Relaxed structures from a DFT study of these cases:
- the reaction Ti* + CF3COOH(g) → Ti(CF3COO)* + H* (on O) at a top Ti atom (originally bonded to 5 O) on bare rutile TiO2(110)
- a top Ti atom (originally bonded to 5 O) carrying 1 CF3COO (the surface has 1 H on its O atoms) on bare rutile TiO2(110)

They can include metastable forms and reference structures, such as a clean host or a free molecule. Learned potentials proposed many of the starting structures, and made any amorphous part.

A slab (C2F3H13O80Ti36), relaxed in r2SCAN+rVV10 with the first 54 atoms held:
134
Lattice="10.9719 0 0 3.3121 10.4601 0 0 0 30" pbc="T T F"
H 0.693 0.504 6
H 3.074 2.247 6
H 5.455 3.991 6
H 7.835 5.734 6
H 10.216 7.477 6
H 12.597 9.221 6
H 6.201 1.511 6.433
O 2.484 1.582 6.391
O 4.865 3.325 6.391
H 8.581 3.255 6.433
H 10.962 4.998 6.433
O 7.245 5.068 6.391
H 2.371 6.741 6.433
O 9.626 6.812 6.391
H 4.751 8.485 6.433
O 12.007 8.555 6.391
H 7.132 10.228 6.433
O 3.415 10.299 6.391
O 6.676 0.872 7.001
O 9.057 2.615 7.001
O 11.438 4.358 7.001
O 2.846 6.102 7.001
O 5.227 7.845 7.001
O 7.608 9.588 7.001
Ti 0 0 8.27
Ti 5.486 0 8.27
O 9.032 0.152 8.27
O 4.321 1.591 8.27
Ti 2.381 1.743 8.27
Ti 7.867 1.743 8.27
O 11.413 1.895 8.27
O 6.701 3.335 8.27
Ti 4.761 3.487 8.27
Ti 10.247 3.487 8.27
O 2.821 3.639 8.27
O 9.082 5.078 8.27
Ti 1.656 5.23 8.27
Ti 7.142 5.23 8.27
O 5.202 5.382 8.27
O 11.463 6.821 8.27
Ti 4.037 6.973 8.27
Ti 9.523 6.973 8.27
O 7.583 7.125 8.27
O 2.871 8.565 8.27
Ti 6.417 8.717 8.27
Ti 11.903 8.717 8.27
O 9.963 8.869 8.27
O 5.252 10.308 8.27
O 6.676 0.872 9.538
O 9.057 2.615 9.538
O 11.438 4.358 9.538
O 2.846 6.102 9.538
O 5.227 7.845 9.538
O 7.608 9.588 9.538
O 0.033 0.011 10.312
O 2.378 1.726 10.313
O 4.769 3.467 10.295
O 7.164 5.217 10.295
O 9.543 6.964 10.295
O 11.932 8.716 10.295
Ti 5.906 4.386 11.435
Ti 10.709 7.921 11.438
O 8.629 0.706 11.549
Ti 3.492 2.635 11.482
O 2.426 4.201 11.541
O 4.803 5.922 11.525
Ti 8.309 6.153 11.458
O 11.889 6.267 11.543
O 7.194 7.671 11.528
O 9.57 9.418 11.527
Ti 13.127 9.672 11.48
Ti 1.163 0.927 11.601
O 4.74 1.02 11.552
O 11.013 2.455 11.575
O 7.114 2.77 11.551
O 9.5 4.521 11.554
Ti 2.823 6.142 11.604
O 3.292 7.995 11.551
Ti 7.585 9.641 11.594
O 5.681 9.74 11.574
Ti 6.669 0.906 11.678
Ti 9.034 2.653 11.67
Ti 11.414 4.402 11.671
Ti 5.218 7.866 11.687
O 2.41 1.767 12.85
O 4.787 3.485 12.827
O 7.15 5.229 12.83
O 9.54 6.97 12.832
O 11.901 8.708 12.83
O 14.274 10.438 12.847
O 6.68 0.858 13.534
O 9.03 2.633 13.524
O 11.447 4.404 13.523
O 2.868 6.102 13.52
O 5.259 7.784 13.517
O 7.658 9.548 13.504
Ti 4.79 3.455 14.613
Ti 7.142 5.24 14.618
Ti 9.539 6.965 14.621
Ti 11.91 8.725 14.615
O 5.268 10.305 14.727
Ti 2.367 1.775 14.786
O 11.427 1.872 14.769
Ti 6.528 8.784 14.844
Ti 3.353 10.428 14.784
O 9.053 0.094 14.93
O 4.335 1.631 14.915
O 2.882 3.62 14.925
Ti 3.961 6.878 14.894
O 7.619 7.088 14.945
O 2.844 8.561 14.913
Ti 5.536 0.022 15.005
Ti 7.893 1.743 15.006
O 6.695 3.377 14.964
Ti 10.236 3.477 14.976
O 9.061 5.115 14.962
Ti 12.588 5.207 15.001
O 5.245 5.347 14.956
O 11.439 6.848 14.968
O 9.997 8.82 14.968
O 7.574 9.607 16.037
O 6.696 0.872 16.085
O 9.099 2.586 16.071
O 11.456 4.307 16.068
O 2.86 6.099 16.057
O 5.23 7.873 16.09
O 0.364 0.114 16.825
O 2.149 1.498 16.823
H 5.008 8.18 16.975
C 1.303 0.753 17.361
C 1.46 0.498 18.877
F 5.205 9.684 19.029
F 2.345 1.307 19.438
F 0.296 0.616 19.51

A slab (C2F3H13O80Ti36), relaxed in r2SCAN+rVV10 with the first 54 atoms held:
134
Lattice="10.9719 0 0 3.3121 10.4601 0 0 0 30" pbc="T T F"
H 0.693 0.504 6
H 3.074 2.247 6
H 5.455 3.991 6
H 7.835 5.734 6
H 10.216 7.477 6
H 12.597 9.221 6
H 6.201 1.511 6.433
O 2.484 1.582 6.391
O 4.865 3.325 6.391
H 8.581 3.255 6.433
H 10.962 4.998 6.433
O 7.245 5.068 6.391
H 2.371 6.741 6.433
O 9.626 6.812 6.391
H 4.751 8.485 6.433
O 12.007 8.555 6.391
H 7.132 10.228 6.433
O 3.415 10.299 6.391
O 6.676 0.872 7.001
O 9.057 2.615 7.001
O 11.438 4.358 7.001
O 2.846 6.102 7.001
O 5.227 7.845 7.001
O 7.608 9.588 7.001
Ti 0 0 8.27
Ti 5.486 0 8.27
O 9.032 0.152 8.27
O 4.321 1.591 8.27
Ti 2.381 1.743 8.27
Ti 7.867 1.743 8.27
O 11.413 1.895 8.27
O 6.701 3.335 8.27
Ti 4.761 3.487 8.27
Ti 10.247 3.487 8.27
O 2.821 3.639 8.27
O 9.082 5.078 8.27
Ti 1.656 5.23 8.27
Ti 7.142 5.23 8.27
O 5.202 5.382 8.27
O 11.463 6.821 8.27
Ti 4.037 6.973 8.27
Ti 9.523 6.973 8.27
O 7.583 7.125 8.27
O 2.871 8.565 8.27
Ti 6.417 8.717 8.27
Ti 11.903 8.717 8.27
O 9.963 8.869 8.27
O 5.252 10.308 8.27
O 6.676 0.872 9.538
O 9.057 2.615 9.538
O 11.438 4.358 9.538
O 2.846 6.102 9.538
O 5.227 7.845 9.538
O 7.608 9.588 9.538
O 0.031 0.011 10.318
O 2.376 1.728 10.321
O 4.761 3.479 10.3
O 7.154 5.232 10.299
O 9.532 6.977 10.297
O 11.925 8.725 10.298
Ti 5.949 4.323 11.436
Ti 10.813 7.782 11.441
O 4.739 1.018 11.533
Ti 3.564 2.522 11.495
O 9.499 4.519 11.537
Ti 8.405 6.016 11.465
O 11.888 6.265 11.534
Ti 7.704 9.471 11.452
Ti 13.171 9.614 11.484
O 8.622 0.705 11.572
Ti 1.243 0.817 11.62
O 11.013 2.449 11.589
O 7.108 2.776 11.551
O 2.43 4.193 11.567
O 4.809 5.935 11.564
O 7.2 7.685 11.569
O 3.293 8.002 11.564
O 9.558 9.415 11.57
O 5.687 9.744 11.564
Ti 6.672 0.878 11.743
Ti 9.075 2.567 11.677
Ti 11.496 4.294 11.669
Ti 2.894 6.078 11.683
Ti 5.235 7.848 11.738
O 4.791 3.478 12.838
O 7.154 5.231 12.835
O 9.543 6.962 12.833
O 11.896 8.71 12.83
O 2.444 1.718 12.879
O 3.312 10.431 12.858
H 3.624 0.041 13.425
O 9.015 2.648 13.523
O 11.427 4.42 13.511
O 2.849 6.114 13.538
O 7.533 9.735 13.506
O 6.663 0.889 13.566
O 5.24 7.825 13.555
Ti 4.79 3.453 14.624
Ti 7.132 5.246 14.622
Ti 9.519 6.993 14.62
Ti 11.885 8.764 14.614
O 11.405 1.896 14.741
O 5.254 10.337 14.804
Ti 3.367 10.405 14.809
O 9.031 0.118 14.923
Ti 2.295 1.865 14.869
O 2.875 3.655 14.921
O 7.603 7.128 14.924
O 2.813 8.582 14.927
O 9.948 8.858 14.916
O 4.309 1.651 14.964
Ti 7.909 1.76 15.028
O 6.692 3.396 14.97
Ti 10.236 3.524 14.964
O 9.04 5.145 14.978
Ti 12.591 5.278 15
O 5.237 5.358 14.971
Ti 4.02 6.932 15.029
O 11.411 6.89 14.992
Ti 5.516 0.053 15.116
Ti 6.382 8.695 15.087
O 6.701 0.909 16.139
O 9.107 2.615 16.071
O 11.452 4.329 16.051
O 2.827 6.107 16.091
O 5.18 7.879 16.123
O 7.589 9.606 16.103
O 0.248 0.232 16.836
O 2.045 1.593 16.859
C 1.139 0.907 17.398
C 1.174 0.869 18.943
F 2.146 0.028 19.322
F 10.993 0.443 19.445
F 1.442 2.077 19.437

A slab (C2F3H13O80Ti36), relaxed in r2SCAN+rVV10 with the first 54 atoms held:
134
Lattice="10.9719 0 0 3.3121 10.4601 0 0 0 30" pbc="T T F"
H 0.693 0.504 6
H 3.074 2.247 6
H 5.455 3.991 6
H 7.835 5.734 6
H 10.216 7.477 6
H 12.597 9.221 6
H 6.201 1.511 6.433
O 2.484 1.582 6.391
O 4.865 3.325 6.391
H 8.581 3.255 6.433
H 10.962 4.998 6.433
O 7.245 5.068 6.391
H 2.371 6.741 6.433
O 9.626 6.812 6.391
H 4.751 8.485 6.433
O 12.007 8.555 6.391
H 7.132 10.228 6.433
O 3.415 10.299 6.391
O 6.676 0.872 7.001
O 9.057 2.615 7.001
O 11.438 4.358 7.001
O 2.846 6.102 7.001
O 5.227 7.845 7.001
O 7.608 9.588 7.001
Ti 0 0 8.27
Ti 5.486 0 8.27
O 9.032 0.152 8.27
O 4.321 1.591 8.27
Ti 2.381 1.743 8.27
Ti 7.867 1.743 8.27
O 11.413 1.895 8.27
O 6.701 3.335 8.27
Ti 4.761 3.487 8.27
Ti 10.247 3.487 8.27
O 2.821 3.639 8.27
O 9.082 5.078 8.27
Ti 1.656 5.23 8.27
Ti 7.142 5.23 8.27
O 5.202 5.382 8.27
O 11.463 6.821 8.27
Ti 4.037 6.973 8.27
Ti 9.523 6.973 8.27
O 7.583 7.125 8.27
O 2.871 8.565 8.27
Ti 6.417 8.717 8.27
Ti 11.903 8.717 8.27
O 9.963 8.869 8.27
O 5.252 10.308 8.27
O 6.676 0.872 9.538
O 9.057 2.615 9.538
O 11.438 4.358 9.538
O 2.846 6.102 9.538
O 5.227 7.845 9.538
O 7.608 9.588 9.538
O 0.037 0.012 10.317
O 2.378 1.726 10.314
O 4.762 3.477 10.298
O 7.155 5.228 10.301
O 9.536 6.971 10.305
O 11.931 8.721 10.299
Ti 5.955 4.314 11.439
Ti 10.797 7.812 11.44
O 4.75 1.018 11.549
Ti 3.593 2.491 11.487
Ti 11.538 4.237 11.45
O 9.511 4.527 11.533
Ti 8.388 6.04 11.467
O 11.873 6.253 11.535
Ti 13.181 9.615 11.487
O 8.637 0.716 11.569
Ti 1.27 0.781 11.621
O 11.018 2.464 11.59
O 7.114 2.78 11.551
O 2.414 4.191 11.567
O 4.792 5.923 11.561
O 7.192 7.664 11.557
O 3.288 7.998 11.565
O 9.583 9.415 11.553
O 5.682 9.733 11.581
Ti 6.718 0.84 11.684
Ti 9.062 2.615 11.735
Ti 2.852 6.108 11.742
Ti 5.255 7.788 11.681
Ti 7.672 9.512 11.67
O 4.78 3.494 12.83
O 7.161 5.221 12.843
O 11.906 8.695 12.838
O 2.423 1.753 12.85
O 9.56 6.937 12.871
O 14.273 10.447 12.853
H 10.801 5.329 13.382
O 6.681 0.885 13.536
O 9.021 2.663 13.549
O 11.338 4.527 13.5
O 5.235 7.803 13.527
O 7.66 9.564 13.517
O 2.832 6.115 13.567
Ti 4.754 3.507 14.615
Ti 7.163 5.214 14.633
Ti 11.926 8.698 14.623
O 11.412 1.931 14.732
Ti 9.463 7.065 14.67
Ti 10.956 0.026 14.81
Ti 2.358 1.773 14.8
O 5.238 10.344 14.752
O 9.027 0.112 14.918
O 4.313 1.671 14.935
O 2.848 3.657 14.891
O 2.835 8.598 14.929
Ti 5.464 0.03 15.004
Ti 7.838 1.729 15.027
O 6.675 3.386 14.971
O 9.061 5.143 14.99
O 5.244 5.364 14.974
O 11.412 6.858 14.986
Ti 4.084 6.992 15.031
O 7.592 7.098 14.969
Ti 6.406 8.764 14.97
O 9.994 8.855 14.979
Ti 10.206 3.48 15.075
Ti 1.694 5.282 15.112
O 6.662 0.88 16.09
O 9.064 2.585 16.116
O 11.463 4.319 16.092
O 2.872 6.136 16.139
O 5.219 7.919 16.076
O 7.57 9.635 16.059
O 0.278 0.233 16.818
O 2.101 1.557 16.821
C 1.213 0.863 17.37
C 1.316 0.713 18.906
F 5.387 10.099 19.168
F 11.089 0.53 19.453
F 1.884 1.781 19.458
